Relaxed surfaces of CsMo6Ta9N18 (P-62m)

Miller indices refer to the conventional cell with roughly a = 5.0 Å, c = 18.9 Å. A slab's termination, or an adsorbate's site, needn't be the most stable one. Unless it was free, the lattice is the bulk crystal's, which may come from another functional.

A (11-20) slab (5 Cs, 30 Mo, 90 N and 45 Ta atoms), relaxed in r2SCAN+rVV10 with the first 53 atoms held:
170
Lattice="8.7236 0 0 0 18.8983 0 0 0 28.1339" pbc="T T F"
N 1.456 2.552 12.386
N 4.362 2.552 12.389
N 7.268 2.552 12.386
N 1.454 5.151 12.387
N 4.362 5.151 12.387
N 7.27 5.151 12.387
N 1.454 8.01 12.387
N 4.362 8.01 12.387
N 7.27 8.01 12.387
N 1.454 10.889 12.387
N 4.362 10.889 12.387
N 7.27 10.889 12.387
N 1.454 13.747 12.387
N 4.362 13.747 12.387
N 7.27 13.747 12.387
N 1.456 16.346 12.386
N 4.362 16.346 12.389
N 7.268 16.346 12.386
Cs 0 0 13.227
Mo 1.453 3.684 14.066
Mo 4.362 3.684 14.067
Mo 7.27 3.684 14.066
Ta 1.454 6.558 14.066
Ta 4.362 6.558 14.066
Ta 7.27 6.558 14.066
Ta 1.454 9.449 14.066
Ta 4.362 9.449 14.066
Ta 7.27 9.449 14.066
Ta 1.454 12.34 14.066
Ta 4.362 12.34 14.066
Ta 7.27 12.34 14.066
Mo 1.453 15.214 14.066
Mo 4.362 15.214 14.067
Mo 7.27 15.214 14.066
N 0 2.552 14.907
N 2.906 2.552 14.905
N 5.817 2.552 14.905
N 0 5.151 14.905
N 2.908 5.151 14.906
N 5.816 5.151 14.906
N 0 8.01 14.905
N 2.908 8.01 14.905
N 5.816 8.01 14.905
N 0 10.889 14.905
N 2.908 10.889 14.905
N 5.816 10.889 14.905
N 0 13.747 14.905
N 2.908 13.747 14.906
N 5.816 13.747 14.906
N 0 16.346 14.907
N 2.906 16.346 14.905
N 5.817 16.346 14.905
Cs 4.362 0 15.745
Cs 0 0 8.28
N 2.849 2.751 8.466
N 5.875 2.751 8.466
N 2.849 16.147 8.466
N 5.875 16.147 8.466
Mo 4.362 3.703 8.93
Mo 4.362 15.195 8.93
Ta 1.451 6.547 9.029
Ta 4.362 6.496 9.041
Ta 7.273 6.547 9.029
Ta 1.449 9.449 9.001
Ta 4.362 9.449 9.006
Ta 7.275 9.449 9.001
Ta 1.451 12.351 9.029
Ta 4.362 12.402 9.041
Ta 7.273 12.351 9.029
Mo 1.442 3.804 9.12
Mo 7.282 3.804 9.12
Mo 1.442 15.095 9.12
Mo 7.282 15.095 9.12
N 0 2.669 9.798
N 2.911 8.001 9.848
N 5.813 8.001 9.848
N 2.911 10.898 9.848
N 5.813 10.898 9.848
N 0 16.229 9.798
N 2.888 5.157 9.929
N 5.836 5.157 9.929
N 0 8.022 9.863
N 0 10.876 9.863
N 2.888 13.742 9.929
N 5.836 13.742 9.929
N 0 5.281 9.952
N 0 13.617 9.952
Cs 4.362 0 10.397
Mo 0 3.755 11.54
Ta 2.908 6.572 11.536
Ta 5.815 6.572 11.536
Ta 0 9.449 11.529
Ta 2.909 9.449 11.52
Ta 5.814 9.449 11.52
Ta 2.908 12.326 11.536
Ta 5.815 12.326 11.536
Mo 0 15.144 11.54
Mo 2.898 3.686 11.614
Mo 5.825 3.686 11.614
Ta 0 6.603 11.555
Ta 0 12.296 11.555
Mo 2.898 15.213 11.614
Mo 5.825 15.213 11.614
Mo 0 3.709 16.541
Mo 2.908 3.716 16.54
Mo 5.816 3.716 16.54
Mo 0 15.189 16.541
Mo 2.908 15.182 16.54
Mo 5.816 15.182 16.54
Ta 0 6.583 16.569
Ta 2.909 6.584 16.568
Ta 5.815 6.584 16.568
Ta 0 9.449 16.597
Ta 2.909 9.449 16.597
Ta 5.815 9.449 16.597
Ta 0 12.315 16.569
Ta 2.909 12.315 16.568
Ta 5.815 12.315 16.568
N 1.455 5.213 17.303
N 4.362 5.213 17.298
N 7.268 5.213 17.303
N 1.455 13.685 17.303
N 4.362 13.686 17.298
N 7.268 13.685 17.303
N 1.454 8.02 17.419
N 4.362 8.019 17.42
N 7.27 8.02 17.419
N 1.454 10.878 17.419
N 4.362 10.879 17.42
N 7.27 10.878 17.419
N 1.452 2.708 17.649
N 4.362 2.694 17.624
N 7.272 2.708 17.649
N 1.452 16.19 17.649
N 4.362 16.204 17.624
N 7.272 16.19 17.649
Cs 0 0 18.57
Ta 4.362 6.539 19.142
Ta 1.454 6.555 19.136
Ta 7.27 6.555 19.136
Ta 1.454 12.344 19.136
Ta 7.27 12.344 19.136
Ta 4.362 12.359 19.142
Ta 1.455 9.449 19.175
Ta 4.362 9.449 19.174
Ta 7.269 9.449 19.175
Mo 4.362 3.518 19.375
Mo 1.456 3.586 19.368
Mo 7.268 3.586 19.368
Mo 1.456 15.312 19.368
Mo 7.268 15.312 19.368
Mo 4.362 15.381 19.375
N 0 5.163 19.743
N 2.902 5.151 19.749
N 5.822 5.151 19.749
N 0 13.735 19.743
N 2.902 13.747 19.749
N 5.822 13.747 19.749
N 0 7.991 19.763
N 2.91 7.986 19.762
N 5.814 7.986 19.762
N 0 10.907 19.763
N 2.91 10.913 19.762
N 5.814 10.913 19.762
N 0 2.65 20.1
N 2.902 2.61 20.071
N 5.822 2.61 20.071
N 0 16.249 20.1
N 2.902 16.288 20.071
N 5.822 16.288 20.071

A (11-22) slab (5 Cs, 30 Mo, 90 N and 45 Ta atoms), relaxed in r2SCAN+rVV10 with the first 62 atoms held:
170
Lattice="8.7236 0 0 0 19.5579 0 0 0 28.2513" pbc="T T F"
N 0 0.736 12.094
N 2.906 0.737 12.091
N 5.817 0.737 12.091
Mo 0 13.836 12.109
Mo 2.909 13.836 12.108
Mo 5.815 13.836 12.108
Cs 4.362 17.612 12.246
Ta 1.454 4.824 12.312
Ta 4.362 4.824 12.312
Ta 7.27 4.824 12.312
N 1.454 12.202 12.541
N 4.362 12.202 12.541
N 7.27 12.202 12.541
N 0 3.248 12.761
N 2.908 3.248 12.761
N 5.816 3.248 12.761
Ta 1.454 7.617 13.057
Ta 4.362 7.617 13.057
Ta 7.27 7.617 13.057
N 1.456 14.714 13.21
N 4.362 14.714 13.212
N 7.268 14.714 13.21
N 0 6.01 13.497
N 2.908 6.01 13.497
N 5.816 6.01 13.497
Ta 1.454 10.411 13.801
Ta 4.362 10.411 13.801
Ta 7.27 10.411 13.801
Mo 0 1.398 14.006
Mo 2.909 1.398 14.005
Mo 5.815 1.398 14.005
N 0 8.792 14.239
N 2.908 8.792 14.239
N 5.816 8.792 14.239
N 1.456 0.088 14.524
N 4.362 0.088 14.527
N 7.268 0.088 14.524
Mo 1.453 13.188 14.541
Mo 4.362 13.187 14.542
Mo 7.27 13.188 14.541
Ta 0 4.175 14.746
Ta 2.908 4.175 14.746
Ta 5.816 4.175 14.746
Cs 0 16.964 14.679
N 0 11.554 14.974
N 2.908 11.554 14.975
N 5.816 11.554 14.975
N 1.454 2.6 15.195
N 4.362 2.6 15.194
N 7.27 2.6 15.195
Ta 0 6.969 15.49
Ta 2.908 6.969 15.49
Ta 5.816 6.969 15.49
N 0 14.065 15.646
N 2.906 14.066 15.643
N 5.817 14.066 15.643
N 1.454 5.362 15.931
N 4.362 5.362 15.931
N 7.27 5.362 15.931
Ta 0 9.762 16.235
Ta 2.908 9.762 16.235
Ta 5.816 9.762 16.235
N 1.469 13.39 7.952
N 4.362 13.421 7.96
N 7.255 13.39 7.952
N 4.362 2.022 8.306
Ta 4.362 8.717 8.278
Ta 1.451 8.754 8.262
Ta 7.273 8.754 8.262
N 2.89 7.338 8.687
N 5.834 7.338 8.687
N 0 7.361 8.681
Ta 1.46 11.705 8.935
Ta 4.362 11.724 8.926
Ta 7.264 11.705 8.935
Mo 2.906 2.745 9.205
Mo 5.817 2.745 9.205
Mo 0 2.902 9.236
N 0 10.077 9.259
N 2.915 10.063 9.263
N 5.808 10.063 9.263
N 0 15.548 9.395
N 1.449 1.563 9.543
N 7.275 1.563 9.543
Mo 1.461 14.433 9.472
Mo 7.263 14.433 9.472
Mo 4.362 14.458 9.484
N 2.902 15.59 9.475
N 5.822 15.59 9.475
Cs 0 18.483 9.681
Ta 0 5.549 9.837
Ta 2.903 5.484 9.81
Ta 5.821 5.484 9.81
N 0 12.741 10.171
N 2.911 12.742 10.175
N 5.813 12.742 10.175
N 4.362 3.917 10.339
N 1.418 4.007 10.384
N 7.305 4.007 10.384
Ta 0 8.289 10.636
Ta 2.906 8.268 10.636
Ta 5.818 8.268 10.636
N 1.45 6.66 11.072
N 4.362 6.652 11.059
N 7.274 6.66 11.072
Ta 0 11.042 11.376
Ta 2.91 11.037 11.373
Ta 5.814 11.037 11.373
Mo 4.362 2.035 11.636
Mo 1.453 2.086 11.579
Mo 7.27 2.086 11.579
N 1.455 9.444 11.814
N 4.362 9.438 11.813
N 7.268 9.444 11.814
Mo 1.446 0.804 16.43
Mo 4.362 0.776 16.372
Mo 7.277 0.804 16.43
N 1.455 8.133 16.676
N 4.362 8.131 16.676
N 7.269 8.133 16.676
Mo 0 12.486 16.935
Mo 2.907 12.492 16.936
Mo 5.817 12.492 16.936
Cs 4.362 16.249 17.013
N 2.965 19.018 17.09
N 5.759 19.018 17.09
N 0 19.066 17.096
Ta 4.362 3.538 17.154
Ta 1.451 3.564 17.157
Ta 7.273 3.564 17.157
N 1.454 10.876 17.375
N 4.362 10.877 17.375
N 7.27 10.876 17.375
N 2.887 1.993 17.523
N 5.837 1.993 17.523
N 0 2.055 17.574
Ta 1.455 6.31 17.995
Ta 4.362 6.297 18.001
Ta 7.269 6.31 17.995
N 1.455 13.354 18.125
N 4.362 13.356 18.124
N 7.268 13.354 18.125
N 0 4.704 18.365
N 2.913 4.662 18.35
N 5.81 4.662 18.35
Cs 0 16.004 18.471
Ta 4.362 9.047 18.719
Ta 1.454 9.051 18.718
Ta 7.269 9.051 18.718
Mo 2.725 0.119 18.851
Mo 5.999 0.119 18.851
Mo 0 0.145 18.976
N 0 7.521 18.954
N 2.91 7.517 18.956
N 5.814 7.517 18.956
Mo 1.455 11.797 19.226
Mo 4.362 11.802 19.224
Mo 7.269 11.797 19.226
Ta 0 2.889 19.534
N 1.485 18.513 19.502
N 7.238 18.513 19.502
N 4.362 1.089 19.617
Ta 3.023 2.913 19.607
Ta 5.701 2.913 19.607
N 0 10.339 19.615
N 2.909 10.343 19.613
N 5.815 10.343 19.613
N 1.431 1.574 19.868
N 7.292 1.574 19.868
N 4.362 3.521 20.823

A (11-21) slab (5 Cs, 30 Mo, 90 N and 45 Ta atoms), relaxed in r2SCAN+rVV10 with the first 61 atoms held:
170
Lattice="8.7236 0 0 4.3618 19.0653 0 0 0 28.5267" pbc="T T F"
N 2.908 7.052 12.09
N 5.816 7.052 12.09
N 8.724 7.052 12.09
Mo 4.362 14.304 12.21
Mo 7.27 14.305 12.209
Mo 10.177 14.305 12.209
N 2.908 9.906 12.47
N 5.816 9.906 12.47
N 8.724 9.906 12.47
N 5.816 12.739 12.848
N 8.724 12.739 12.848
N 11.632 12.739 12.848
Mo 2.909 2.543 13.182
Mo 5.815 2.543 13.182
Mo 8.724 2.543 13.184
N 5.817 15.316 13.19
N 8.724 15.316 13.193
N 11.63 15.316 13.19
Ta 2.908 5.392 13.562
Ta 5.816 5.392 13.562
Ta 8.724 5.392 13.563
N 1.456 1.31 13.865
N 4.362 1.31 13.867
N 7.268 1.31 13.865
Ta 2.908 8.258 13.944
Ta 5.816 8.258 13.944
Ta 8.724 8.258 13.944
N 1.454 3.887 14.209
N 4.362 3.887 14.209
N 7.27 3.887 14.209
Ta 2.908 11.123 14.326
Ta 5.816 11.123 14.326
Ta 8.724 11.123 14.326
Cs 4.362 17.735 14.36
N 4.362 6.72 14.586
N 7.27 6.72 14.586
N 10.178 6.72 14.586
Mo 5.815 13.972 14.705
Mo 8.724 13.972 14.707
Mo 11.632 13.972 14.705
N 4.362 9.574 14.967
N 7.27 9.574 14.967
N 10.178 9.574 14.967
N 4.362 12.407 15.344
N 7.27 12.407 15.344
N 10.177 12.407 15.344
Mo 1.453 2.211 15.679
Mo 4.362 2.21 15.68
Mo 7.27 2.211 15.679
N 4.362 14.983 15.689
N 7.268 14.983 15.687
N 10.179 14.983 15.687
Ta 1.454 5.059 16.059
Ta 4.362 5.059 16.059
Ta 7.27 5.059 16.059
N 2.906 0.978 16.361
N 5.817 0.978 16.361
N 8.724 0.977 16.363
Ta 4.362 7.925 16.441
Ta 7.27 7.925 16.441
Ta 10.178 7.925 16.441
N 1.466 2.419 7.414
N 7.258 2.419 7.414
Mo 8.724 3.319 8.049
N 5.9 15.653 7.984
N 11.547 15.653 7.984
N 8.724 13.566 8.214
Mo 2.853 3.284 8.264
Mo 5.87 3.284 8.264
N 4.362 2.197 8.422
Cs 4.362 18.337 8.397
Ta 2.916 6.022 8.58
Ta 5.808 6.022 8.58
Ta 8.724 6.019 8.577
N 4.362 13.081 8.787
Ta 2.887 8.905 8.929
Ta 5.837 8.905 8.929
Ta 8.724 8.891 8.897
Ta 8.724 11.804 9.193
N 1.467 4.59 9.27
N 4.362 4.648 9.342
N 7.257 4.59 9.27
Ta 2.924 11.747 9.335
Ta 5.799 11.747 9.335
Mo 5.793 14.659 9.302
Mo 11.654 14.659 9.302
N 4.362 7.383 9.579
N 7.27 7.374 9.582
N 10.177 7.374 9.582
Mo 8.724 14.571 9.798
N 4.362 10.216 9.927
N 7.304 10.189 9.941
N 10.143 10.189 9.941
N 7.249 12.918 10.307
N 10.198 12.918 10.307
N 7.245 15.518 10.525
N 10.203 15.518 10.525
N 4.362 15.302 10.56
Mo 1.459 2.904 10.713
Mo 4.362 2.944 10.707
Mo 7.265 2.904 10.713
Ta 1.453 5.749 11.063
Ta 7.27 5.749 11.063
Ta 4.362 5.768 11.081
N 2.891 1.686 11.306
N 5.833 1.686 11.306
N 8.724 1.692 11.331
Ta 4.362 8.598 11.419
Ta 7.273 8.585 11.426
Ta 10.174 8.585 11.426
N 2.907 4.226 11.732
N 5.816 4.226 11.732
N 8.724 4.238 11.724
Ta 4.362 11.443 11.827
Ta 7.274 11.43 11.8
Ta 10.174 11.43 11.8
Cs 8.724 18.072 11.888
N 2.91 3.562 16.657
N 5.813 3.562 16.657
N 8.724 3.554 16.663
Ta 4.362 10.75 16.828
Ta 7.269 10.751 16.829
Ta 10.178 10.751 16.829
Cs 8.724 17.372 16.806
N 2.908 6.384 17.079
N 5.816 6.384 17.079
N 8.724 6.387 17.082
Mo 4.362 13.566 17.166
Mo 7.27 13.577 17.166
Mo 10.177 13.577 17.166
N 2.907 9.221 17.475
N 5.816 9.221 17.475
N 8.724 9.223 17.475
N 2.908 12.022 17.809
N 5.815 12.022 17.809
N 8.724 12.025 17.807
Mo 2.875 1.72 18.242
Mo 5.848 1.72 18.242
Mo 8.724 1.873 18.188
Cs 4.362 17.209 18.215
N 5.815 14.557 18.259
N 8.724 14.564 18.258
N 11.632 14.557 18.259
Ta 2.914 4.656 18.608
Ta 5.809 4.656 18.608
Ta 8.724 4.695 18.606
N 1.459 0.703 18.806
N 4.362 0.674 18.772
N 7.265 0.703 18.806
N 1.435 3.245 19.01
N 7.288 3.245 19.01
Ta 2.908 7.506 19.001
Ta 5.816 7.506 19.001
Ta 8.724 7.516 19.003
N 4.362 3.257 19.061
N 1.458 6.04 19.418
N 4.362 6.039 19.409
N 7.266 6.04 19.418
Ta 2.908 10.339 19.39
Ta 5.816 10.339 19.39
Ta 8.724 10.342 19.389
Mo 5.816 13.142 19.534
Mo 11.631 13.142 19.534
Mo 8.724 13.151 19.53
N 4.362 8.89 19.813
N 7.27 8.893 19.815
N 10.177 8.893 19.815
N 4.362 11.767 20.106
N 7.27 11.772 20.105
N 10.177 11.772 20.105

A (10-10) slab (3 Cs, 18 Mo, 54 N and 27 Ta atoms), relaxed in r2SCAN+rVV10:
102
Lattice="5.0366 0 0 0 18.8983 0 0 0 28.0147" pbc="T T F"
N 1.71 2.584 8.217
Ta 3.262 6.526 8.245
Ta 3.257 9.449 8.231
Ta 3.262 12.372 8.245
N 1.71 16.314 8.217
Mo 3.14 3.593 8.326
N 1.818 8.012 8.279
N 1.818 10.886 8.279
Mo 3.14 15.305 8.326
N 1.798 5.197 8.365
N 1.798 13.701 8.365
N 4.261 2.597 9.489
N 4.261 16.302 9.489
Ta 0.848 6.571 9.598
N 4.223 8.018 9.586
Ta 0.856 9.449 9.571
N 4.223 10.881 9.586
Ta 0.848 12.327 9.598
Mo 0.848 3.688 9.705
N 4.223 5.196 9.675
N 4.223 13.702 9.675
Mo 0.848 15.21 9.705
Cs 2.608 0 9.921
N 1.669 2.616 11.08
Mo 3.367 3.748 11.136
N 1.68 5.205 11.138
Ta 3.369 6.583 11.087
N 1.674 8.025 11.088
Ta 3.358 9.449 11.075
N 1.674 10.873 11.088
Ta 3.369 12.316 11.087
N 1.68 13.693 11.138
Mo 3.367 15.15 11.136
N 1.669 16.283 11.08
N 4.164 2.575 12.528
Ta 0.841 6.586 12.549
N 4.197 8.025 12.543
Ta 0.837 9.449 12.537
N 4.197 10.874 12.543
Ta 0.841 12.312 12.549
N 4.164 16.323 12.528
Mo 0.817 3.747 12.573
N 4.192 5.18 12.566
N 4.192 13.718 12.566
Mo 0.817 15.151 12.573
Cs 4.99 0 14.007
N 1.649 2.568 14.007
Mo 3.333 3.718 14.007
N 1.673 5.177 14.007
Ta 3.359 6.579 14.007
N 1.684 8.027 14.007
Ta 3.361 9.449 14.007
N 1.684 10.871 14.007
Ta 3.359 12.319 14.007
N 1.673 13.721 14.007
Mo 3.333 15.18 14.007
N 1.649 16.33 14.007
Mo 0.817 3.747 15.442
N 4.192 5.18 15.448
N 4.192 13.718 15.448
Mo 0.817 15.151 15.442
N 4.164 2.575 15.487
Ta 0.841 6.586 15.465
N 4.197 8.025 15.471
Ta 0.837 9.449 15.478
N 4.197 10.874 15.471
Ta 0.841 12.312 15.465
N 4.164 16.323 15.487
N 1.669 2.616 16.935
Mo 3.367 3.748 16.879
N 1.68 5.205 16.877
Ta 3.369 6.583 16.927
N 1.674 8.025 16.926
Ta 3.358 9.449 16.939
N 1.674 10.873 16.926
Ta 3.369 12.316 16.927
N 1.68 13.693 16.877
Mo 3.367 15.15 16.879
N 1.669 16.283 16.935
Cs 2.608 0 18.094
Mo 0.848 3.688 18.31
N 4.223 5.196 18.34
N 4.223 13.702 18.34
Mo 0.848 15.21 18.31
Ta 0.848 6.571 18.417
N 4.223 8.018 18.429
Ta 0.856 9.449 18.444
N 4.223 10.881 18.429
Ta 0.848 12.327 18.417
N 4.261 2.597 18.525
N 4.261 16.302 18.525
N 1.798 5.197 19.65
N 1.798 13.701 19.65
Mo 3.14 3.593 19.688
N 1.818 8.012 19.736
N 1.818 10.886 19.736
Mo 3.14 15.305 19.688
N 1.71 2.584 19.797
Ta 3.262 6.526 19.77
Ta 3.257 9.449 19.784
Ta 3.262 12.372 19.77
N 1.71 16.314 19.797
